Relaxed structures: LaAg5

One point defect at a time was put into LaAg5: Ag vacancy (6-fold site); La vacancy; B interstitial. The perfect cell has 24 atoms. Its lattice was held, and the atoms relaxed.

A neutral Ag vacancy (6-fold site) in LaAg5 (F-43m), 24-atom cell, relaxed in r2SCAN:
{"group": "R3m", "cell": {"a": 11.158, "c": 13.666}, "sites": [["Ag", "3a", 0, 0, 0.7527], ["Ag", "9b", 0.0025, 0.5013, 0.7513], ["Ag", "9b", 0.0036, 0.5018, 0.3758], ["Ag", "9b", 0.0816, 0.1632, 0.534], ["Ag", "9b", 0.1663, 0.0831, 0.2116], ["Ag", "18c", 0.0015, 0.2519, 0.8754], ["La", "3a", 0, 0, 0.0014], ["La", "9b", 0.0007, 0.5003, 0.9999]]}

A neutral Ag vacancy (6-fold site) in LaAg5 (F-43m), 24-atom cell, relaxed in PBEsol:
{"group": "R3m", "cell": {"a": 11.015, "c": 13.491}, "sites": [["Ag", "3a", 0, 0, 0.7525], ["Ag", "9b", 0.0031, 0.5015, 0.3757], ["Ag", "9b", 0.0034, 0.5017, 0.7511], ["Ag", "9b", 0.0817, 0.1634, 0.5335], ["Ag", "9b", 0.1662, 0.0831, 0.2125], ["Ag", "18c", 0.0013, 0.2517, 0.8754], ["La", "3a", 0, 0, 0.0017], ["La", "9b", 0.1667, 0.3333, 0.3331]]}

A neutral Ag vacancy (6-fold site) in LaAg5 (F-43m), 24-atom cell, relaxed in r2SCAN+SOC:
{"group": "R3m", "cell": {"a": 11.153, "c": 13.659}, "sites": [["Ag", "3a", 0, 0, 0.7528], ["Ag", "9b", 0.0026, 0.5013, 0.7513], ["Ag", "9b", 0.0036, 0.5018, 0.3758], ["Ag", "9b", 0.0816, 0.1632, 0.5341], ["Ag", "9b", 0.1663, 0.0831, 0.2115], ["Ag", "18c", 0.0015, 0.2519, 0.8754], ["La", "3a", 0, 0, 0.0013], ["La", "9b", 0.0006, 0.5003, 0.9999]]}

A neutral La vacancy in LaAg5 (F-43m), 24-atom cell, relaxed in r2SCAN:
{"group": "P-43m", "cell": {"a": 7.89}, "sites": [["Ag", "4e", 0.2492, 0.2492, 0.2492], ["Ag", "4e", 0.3752, 0.3752, 0.6248], ["Ag", "12i", 0.1215, 0.1215, 0.6295], ["La", "3c", 0, 0.5, 0.5]]}

A neutral La vacancy in LaAg5 (F-43m), 24-atom cell, relaxed in PBEsol:
{"group": "P-43m", "cell": {"a": 7.789}, "sites": [["Ag", "4e", 0.2501, 0.2501, 0.2501], ["Ag", "4e", 0.3752, 0.3752, 0.6248], ["Ag", "12i", 0.1219, 0.1219, 0.6291], ["La", "3c", 0, 0.5, 0.5]]}

A neutral La vacancy in LaAg5 (F-43m), 24-atom cell, relaxed in r2SCAN+SOC:
{"group": "P-43m", "cell": {"a": 7.886}, "sites": [["Ag", "4e", 0.2493, 0.2493, 0.2493], ["Ag", "4e", 0.3752, 0.3752, 0.6248], ["Ag", "12i", 0.1215, 0.1215, 0.6295], ["La", "3c", 0, 0.5, 0.5]]}

A neutral B interstitial in LaAg5 (F-43m), 24-atom cell, relaxed in r2SCAN:
{"group": "R3m", "cell": {"a": 11.158, "c": 13.666}, "sites": [["Ag", "3a", 0, 0, 0.2841], ["Ag", "3a", 0, 0, 0.8707], ["Ag", "9b", 0.0884, 0.1768, 0.0277], ["Ag", "9b", 0.1677, 0.3355, 0.208], ["Ag", "9b", 0.1693, 0.3386, 0.5779], ["Ag", "9b", 0.1704, 0.0852, 0.7098], ["Ag", "18c", 0.0026, 0.2485, 0.374], ["B", "3a", 0, 0, 0.1296], ["La", "3a", 0, 0, 0.5117], ["La", "9b", 0.173, 0.3459, 0.8263]]}

A neutral B interstitial in LaAg5 (F-43m), 24-atom cell, relaxed in PBEsol:
{"group": "R3m", "cell": {"a": 11.015, "c": 13.491}, "sites": [["Ag", "3a", 0, 0, 0.2848], ["Ag", "3a", 0, 0, 0.8696], ["Ag", "9b", 0.0018, 0.5009, 0.8743], ["Ag", "9b", 0.0879, 0.1758, 0.0276], ["Ag", "9b", 0.1688, 0.3376, 0.5784], ["Ag", "9b", 0.1701, 0.085, 0.708], ["Ag", "18c", 0.0024, 0.2488, 0.3748], ["B", "3a", 0, 0, 0.1305], ["La", "3a", 0, 0, 0.511], ["La", "9b", 0.1719, 0.3439, 0.8266]]}

A neutral B interstitial in LaAg5 (F-43m), 24-atom cell, relaxed in r2SCAN+SOC:
{"group": "R3m", "cell": {"a": 11.153, "c": 13.659}, "sites": [["Ag", "3a", 0, 0, 0.2841], ["Ag", "3a", 0, 0, 0.8707], ["Ag", "9b", 0.0884, 0.1768, 0.0277], ["Ag", "9b", 0.1677, 0.3354, 0.208], ["Ag", "9b", 0.1693, 0.3386, 0.5779], ["Ag", "9b", 0.1704, 0.0852, 0.7097], ["Ag", "18c", 0.0026, 0.2485, 0.374], ["B", "3a", 0, 0, 0.1296], ["La", "3a", 0, 0, 0.5117], ["La", "9b", 0.1728, 0.3457, 0.8263]]}
